Relaxed structures from a DFT study of MoN(CO)3 adsorbed on Mo/N-terminated β-Mo2N(001)

They can include metastable forms and reference structures, such as a clean host or a free molecule. Learned potentials proposed many of the starting structures, and made any amorphous part.

A slab (C3Mo73N37O3), relaxed in rev-vdW-DF2 with the first 72 atoms held:
116
Lattice="12.0037 0 0 -3.0009 9.0027 0 0 0 27.5" pbc="T T F"
Mo 1.511 1.5 6
Mo 7.512 1.5 6
Mo -1.49 4.501 6
Mo 4.511 4.501 6
Mo 1.51 7.502 6
Mo 7.512 7.502 6
N 0.01 0 6.094
N 6.012 0 6.094
N 3.011 3.001 6.094
N 9.013 3.001 6.094
N 0.01 6.002 6.094
N 6.012 6.002 6.094
Mo 4.511 1.5 6.189
Mo 10.513 1.5 6.189
Mo 1.511 4.501 6.189
Mo 7.512 4.501 6.189
Mo -1.49 7.502 6.189
Mo 4.511 7.502 6.189
Mo 3.011 0 7.997
Mo 9.013 0 7.997
Mo 0.01 3.001 7.997
Mo 6.012 3.001 7.997
Mo 3.011 6.002 7.997
Mo 9.013 6.002 7.997
N 1.511 1.5 8.091
N 7.512 1.5 8.091
N -1.49 4.501 8.091
N 4.511 4.501 8.091
N 1.51 7.502 8.091
N 7.512 7.502 8.091
Mo 0.01 0 8.185
Mo 6.012 0 8.185
Mo 3.011 3.001 8.185
Mo 9.013 3.001 8.185
Mo 0.01 6.002 8.185
Mo 6.012 6.002 8.185
Mo 4.511 1.5 9.993
Mo 10.513 1.5 9.993
Mo 1.511 4.501 9.993
Mo 7.512 4.501 9.993
Mo -1.49 7.502 9.993
Mo 4.511 7.502 9.993
N 3.011 0 10.088
N 9.013 0 10.088
N 0.01 3.001 10.088
N 6.012 3.001 10.088
N 3.011 6.002 10.088
N 9.013 6.002 10.088
Mo 1.511 1.5 10.182
Mo 7.512 1.5 10.182
Mo -1.49 4.501 10.182
Mo 4.511 4.501 10.182
Mo 1.51 7.502 10.182
Mo 7.512 7.502 10.182
Mo 0.01 0 11.99
Mo 6.012 0 11.99
Mo 3.011 3.001 11.99
Mo 9.013 3.001 11.99
Mo 0.01 6.002 11.99
Mo 6.012 6.002 11.99
N 4.511 1.5 12.084
N 10.513 1.5 12.084
N 1.511 4.501 12.084
N 7.512 4.501 12.084
N -1.49 7.502 12.084
N 4.511 7.502 12.084
Mo 3.011 0 12.178
Mo 9.013 0 12.178
Mo 0.01 3.001 12.178
Mo 6.012 3.001 12.178
Mo 3.011 6.002 12.178
Mo 9.013 6.002 12.178
Mo 7.53 7.51 13.84
N 3.021 3.026 14.047
N 6.021 6.009 14.045
N 5.99 0.021 14.058
Mo 1.521 1.527 14.082
N 9.036 2.974 14.067
N 0.011 5.996 14.059
N -2.977 8.994 14.093
Mo 7.466 1.533 14.167
Mo -1.45 4.441 14.182
Mo 7.488 4.446 14.206
Mo 4.521 4.503 14.191
Mo 1.505 7.524 14.177
Mo 4.485 7.481 14.205
Mo 4.501 1.478 14.26
Mo 10.612 1.553 14.253
Mo 1.457 4.47 14.266
Mo -1.428 7.605 14.259
N 7.515 7.482 15.85
Mo 2.995 0.013 15.995
Mo 0.002 2.993 16.006
Mo 3.042 3.023 16.041
Mo -0.019 6.012 16.045
Mo 8.915 5.965 15.951
Mo 5.969 8.877 15.957
Mo 6.112 3.057 16.075
Mo 8.943 3.129 16.1
Mo 5.959 5.927 16.091
Mo 3.072 6.108 16.06
Mo 3.133 8.88 16.093
Mo 0.072 0.059 16.326
N 7.535 1.481 16.281
N 1.547 1.551 16.287
N 1.445 7.529 16.32
N -1.45 4.494 16.351
N 4.455 4.461 16.375
C 7.54 5.228 17.442
C 5.244 7.506 17.441
O 7.577 3.881 17.636
O 3.897 7.509 17.636
N 8.595 8.604 18.014
Mo 7.225 7.206 18.116
C 6.716 6.689 19.977
O 6.403 6.37 21.046

A slab (C3Mo73N37O3), relaxed in rev-vdW-DF2 with the first 72 atoms held:
116
Lattice="12.0037 0 0 -3.0009 9.0027 0 0 0 27.5" pbc="T T F"
Mo 1.511 1.5 6
Mo 7.512 1.5 6
Mo -1.49 4.501 6
Mo 4.511 4.501 6
Mo 1.51 7.502 6
Mo 7.512 7.502 6
N 0.01 0 6.094
N 6.012 0 6.094
N 3.011 3.001 6.094
N 9.013 3.001 6.094
N 0.01 6.002 6.094
N 6.012 6.002 6.094
Mo 4.511 1.5 6.189
Mo 10.513 1.5 6.189
Mo 1.511 4.501 6.189
Mo 7.512 4.501 6.189
Mo -1.49 7.502 6.189
Mo 4.511 7.502 6.189
Mo 3.011 0 7.997
Mo 9.013 0 7.997
Mo 0.01 3.001 7.997
Mo 6.012 3.001 7.997
Mo 3.011 6.002 7.997
Mo 9.013 6.002 7.997
N 1.511 1.5 8.091
N 7.512 1.5 8.091
N -1.49 4.501 8.091
N 4.511 4.501 8.091
N 1.51 7.502 8.091
N 7.512 7.502 8.091
Mo 0.01 0 8.185
Mo 6.012 0 8.185
Mo 3.011 3.001 8.185
Mo 9.013 3.001 8.185
Mo 0.01 6.002 8.185
Mo 6.012 6.002 8.185
Mo 4.511 1.5 9.993
Mo 10.513 1.5 9.993
Mo 1.511 4.501 9.993
Mo 7.512 4.501 9.993
Mo -1.49 7.502 9.993
Mo 4.511 7.502 9.993
N 3.011 0 10.088
N 9.013 0 10.088
N 0.01 3.001 10.088
N 6.012 3.001 10.088
N 3.011 6.002 10.088
N 9.013 6.002 10.088
Mo 1.511 1.5 10.182
Mo 7.512 1.5 10.182
Mo -1.49 4.501 10.182
Mo 4.511 4.501 10.182
Mo 1.51 7.502 10.182
Mo 7.512 7.502 10.182
Mo 0.01 0 11.99
Mo 6.012 0 11.99
Mo 3.011 3.001 11.99
Mo 9.013 3.001 11.99
Mo 0.01 6.002 11.99
Mo 6.012 6.002 11.99
N 4.511 1.5 12.084
N 10.513 1.5 12.084
N 1.511 4.501 12.084
N 7.512 4.501 12.084
N -1.49 7.502 12.084
N 4.511 7.502 12.084
Mo 3.011 0 12.178
Mo 9.013 0 12.178
Mo 0.01 3.001 12.178
Mo 6.012 3.001 12.178
Mo 3.011 6.002 12.178
Mo 9.013 6.002 12.178
Mo -1.467 4.513 13.867
N 0.02 0.002 14.036
N 6.005 6.003 14.047
N 6.014 0.006 14.072
Mo 1.535 1.482 14.147
Mo 7.493 1.523 14.145
N 3.014 3.002 14.069
N 9.038 3.033 14.105
N 0.028 6.009 14.066
Mo 7.453 7.544 14.085
Mo 10.494 1.474 14.239
Mo 4.515 4.531 14.193
Mo 1.496 7.5 14.192
Mo -1.414 7.578 14.225
Mo 4.505 1.502 14.277
Mo 7.477 4.438 14.259
Mo 1.548 4.548 14.265
Mo 4.526 7.476 14.28
N -1.404 4.639 15.878
Mo 9.001 6.014 15.905
Mo 3.022 0.006 16.003
Mo 5.969 2.981 15.968
Mo 3.008 5.992 16.01
Mo -2.948 8.994 16.019
Mo 6.002 8.972 15.952
Mo -0.112 2.911 16.12
Mo 2.96 3.027 16.061
Mo 6.133 5.911 16.125
Mo 0.077 6.077 16.111
Mo 3.025 8.979 16.059
Mo 8.982 2.776 16.156
N 7.486 7.58 16.217
N 1.534 1.487 16.331
N 7.439 1.466 16.347
N 4.501 4.507 16.345
N 1.571 7.552 16.399
N 10.471 2.68 17.472
C 8.258 5.373 17.781
Mo 10.205 4.715 17.944
O 7.048 5.458 18.103
C -0.606 6.135 18.772
O -0.006 6.921 19.394
C 9.63 4.375 19.866
O 9.25 4.203 20.94

A slab (C3Mo73N37O3), relaxed in rev-vdW-DF2 with the first 72 atoms held:
116
Lattice="12.0037 0 0 -3.0009 9.0027 0 0 0 27.5" pbc="T T F"
Mo 1.511 1.5 6
Mo 7.512 1.5 6
Mo -1.49 4.501 6
Mo 4.511 4.501 6
Mo 1.51 7.502 6
Mo 7.512 7.502 6
N 0.01 0 6.094
N 6.012 0 6.094
N 3.011 3.001 6.094
N 9.013 3.001 6.094
N 0.01 6.002 6.094
N 6.012 6.002 6.094
Mo 4.511 1.5 6.189
Mo 10.513 1.5 6.189
Mo 1.511 4.501 6.189
Mo 7.512 4.501 6.189
Mo -1.49 7.502 6.189
Mo 4.511 7.502 6.189
Mo 3.011 0 7.997
Mo 9.013 0 7.997
Mo 0.01 3.001 7.997
Mo 6.012 3.001 7.997
Mo 3.011 6.002 7.997
Mo 9.013 6.002 7.997
N 1.511 1.5 8.091
N 7.512 1.5 8.091
N -1.49 4.501 8.091
N 4.511 4.501 8.091
N 1.51 7.502 8.091
N 7.512 7.502 8.091
Mo 0.01 0 8.185
Mo 6.012 0 8.185
Mo 3.011 3.001 8.185
Mo 9.013 3.001 8.185
Mo 0.01 6.002 8.185
Mo 6.012 6.002 8.185
Mo 4.511 1.5 9.993
Mo 10.513 1.5 9.993
Mo 1.511 4.501 9.993
Mo 7.512 4.501 9.993
Mo -1.49 7.502 9.993
Mo 4.511 7.502 9.993
N 3.011 0 10.088
N 9.013 0 10.088
N 0.01 3.001 10.088
N 6.012 3.001 10.088
N 3.011 6.002 10.088
N 9.013 6.002 10.088
Mo 1.511 1.5 10.182
Mo 7.512 1.5 10.182
Mo -1.49 4.501 10.182
Mo 4.511 4.501 10.182
Mo 1.51 7.502 10.182
Mo 7.512 7.502 10.182
Mo 0.01 0 11.99
Mo 6.012 0 11.99
Mo 3.011 3.001 11.99
Mo 9.013 3.001 11.99
Mo 0.01 6.002 11.99
Mo 6.012 6.002 11.99
N 4.511 1.5 12.084
N 10.513 1.5 12.084
N 1.511 4.501 12.084
N 7.512 4.501 12.084
N -1.49 7.502 12.084
N 4.511 7.502 12.084
Mo 3.011 0 12.178
Mo 9.013 0 12.178
Mo 0.01 3.001 12.178
Mo 6.012 3.001 12.178
Mo 3.011 6.002 12.178
Mo 9.013 6.002 12.178
Mo -1.482 4.501 13.879
N 0.048 5.982 14.039
N 6.005 6.013 14.045
N 0.013 0 14.057
N 6.015 -0.001 14.077
Mo 1.529 1.466 14.14
N 3.03 2.973 14.051
N 9.024 3.022 14.118
Mo 7.442 7.571 14.141
Mo 7.496 1.53 14.175
Mo 10.515 1.482 14.243
Mo 7.449 4.413 14.234
Mo 1.585 4.537 14.232
Mo 4.521 4.51 14.158
Mo 1.497 7.494 14.199
Mo -1.411 7.562 14.2
Mo 4.549 1.529 14.272
Mo 4.523 7.487 14.28
N -1.499 4.574 15.897
Mo 9.035 6.078 15.878
Mo 2.955 3.033 16.042
Mo 5.983 2.979 15.987
Mo 3.005 5.984 16.005
Mo 6.008 8.998 15.999
Mo 6.078 5.903 16.089
Mo 0.028 6.112 16.081
Mo -2.895 8.909 16.083
Mo -0.072 8.94 16.076
Mo 3.016 8.979 16.064
Mo 9.011 2.839 16.171
Mo -0.117 2.935 16.19
N 1.513 1.539 16.293
N 4.491 4.491 16.306
N 7.449 7.557 16.282
N 7.45 1.472 16.379
N 1.571 7.522 16.394
C -1.491 6.796 17.356
N 10.602 2.746 17.559
O -1.559 8.126 17.619
C 8.064 4.898 17.927
Mo 9.963 4.723 17.987
O 6.841 5.088 18.001
C 9.757 4.878 20.002
O 9.584 4.995 21.139

A slab (C3Mo73N37O3), relaxed in rev-vdW-DF2 with the first 72 atoms held:
116
Lattice="12.0037 0 0 -3.0009 9.0027 0 0 0 27.5" pbc="T T F"
Mo 1.511 1.5 6
Mo 7.512 1.5 6
Mo -1.49 4.501 6
Mo 4.511 4.501 6
Mo 1.51 7.502 6
Mo 7.512 7.502 6
N 0.01 0 6.094
N 6.012 0 6.094
N 3.011 3.001 6.094
N 9.013 3.001 6.094
N 0.01 6.002 6.094
N 6.012 6.002 6.094
Mo 4.511 1.5 6.189
Mo 10.513 1.5 6.189
Mo 1.511 4.501 6.189
Mo 7.512 4.501 6.189
Mo -1.49 7.502 6.189
Mo 4.511 7.502 6.189
Mo 3.011 0 7.997
Mo 9.013 0 7.997
Mo 0.01 3.001 7.997
Mo 6.012 3.001 7.997
Mo 3.011 6.002 7.997
Mo 9.013 6.002 7.997
N 1.511 1.5 8.091
N 7.512 1.5 8.091
N -1.49 4.501 8.091
N 4.511 4.501 8.091
N 1.51 7.502 8.091
N 7.512 7.502 8.091
Mo 0.01 0 8.185
Mo 6.012 0 8.185
Mo 3.011 3.001 8.185
Mo 9.013 3.001 8.185
Mo 0.01 6.002 8.185
Mo 6.012 6.002 8.185
Mo 4.511 1.5 9.993
Mo 10.513 1.5 9.993
Mo 1.511 4.501 9.993
Mo 7.512 4.501 9.993
Mo -1.49 7.502 9.993
Mo 4.511 7.502 9.993
N 3.011 0 10.088
N 9.013 0 10.088
N 0.01 3.001 10.088
N 6.012 3.001 10.088
N 3.011 6.002 10.088
N 9.013 6.002 10.088
Mo 1.511 1.5 10.182
Mo 7.512 1.5 10.182
Mo -1.49 4.501 10.182
Mo 4.511 4.501 10.182
Mo 1.51 7.502 10.182
Mo 7.512 7.502 10.182
Mo 0.01 0 11.99
Mo 6.012 0 11.99
Mo 3.011 3.001 11.99
Mo 9.013 3.001 11.99
Mo 0.01 6.002 11.99
Mo 6.012 6.002 11.99
N 4.511 1.5 12.084
N 10.513 1.5 12.084
N 1.511 4.501 12.084
N 7.512 4.501 12.084
N -1.49 7.502 12.084
N 4.511 7.502 12.084
Mo 3.011 0 12.178
Mo 9.013 0 12.178
Mo 0.01 3.001 12.178
Mo 6.012 3.001 12.178
Mo 3.011 6.002 12.178
Mo 9.013 6.002 12.178
Mo -1.47 4.501 13.867
N 3.034 2.977 14.05
N 0.046 5.988 14.038
N 6.013 0.008 14.074
Mo 1.545 1.46 14.139
N 9.029 3.023 14.119
N 6.005 6.018 14.054
N -2.978 8.998 14.063
Mo 7.498 1.53 14.187
Mo 10.511 1.458 14.223
Mo 7.445 4.396 14.2
Mo 1.577 4.539 14.235
Mo 4.526 4.497 14.154
Mo 1.491 7.503 14.197
Mo -1.388 7.58 14.193
Mo 7.441 7.569 14.168
Mo 4.519 1.508 14.275
Mo 4.519 7.504 14.272
N -1.466 4.565 15.869
Mo 9.005 6.028 15.941
Mo 9.01 0.002 16.01
Mo 2.92 3.056 16.04
Mo 6.064 3.078 16.04
Mo 2.992 5.997 16.003
Mo 6.011 0.007 16.062
Mo -0.105 2.937 16.123
Mo 6.089 5.888 16.082
Mo 0.012 6.11 16.084
Mo -2.9 8.895 16.089
Mo -0.068 8.935 16.067
Mo 9.002 2.901 16.178
N 1.514 1.516 16.283
N 4.45 4.502 16.285
N 7.449 7.554 16.315
N 7.469 1.461 16.389
N 1.564 7.537 16.394
C -1.534 6.774 17.347
C 8.102 4.568 17.404
N 10.659 2.815 17.601
O -1.593 8.1 17.639
O 6.799 4.575 17.666
Mo 10.005 4.625 18.047
C 9.395 4.679 19.966
O 8.988 4.694 21.05
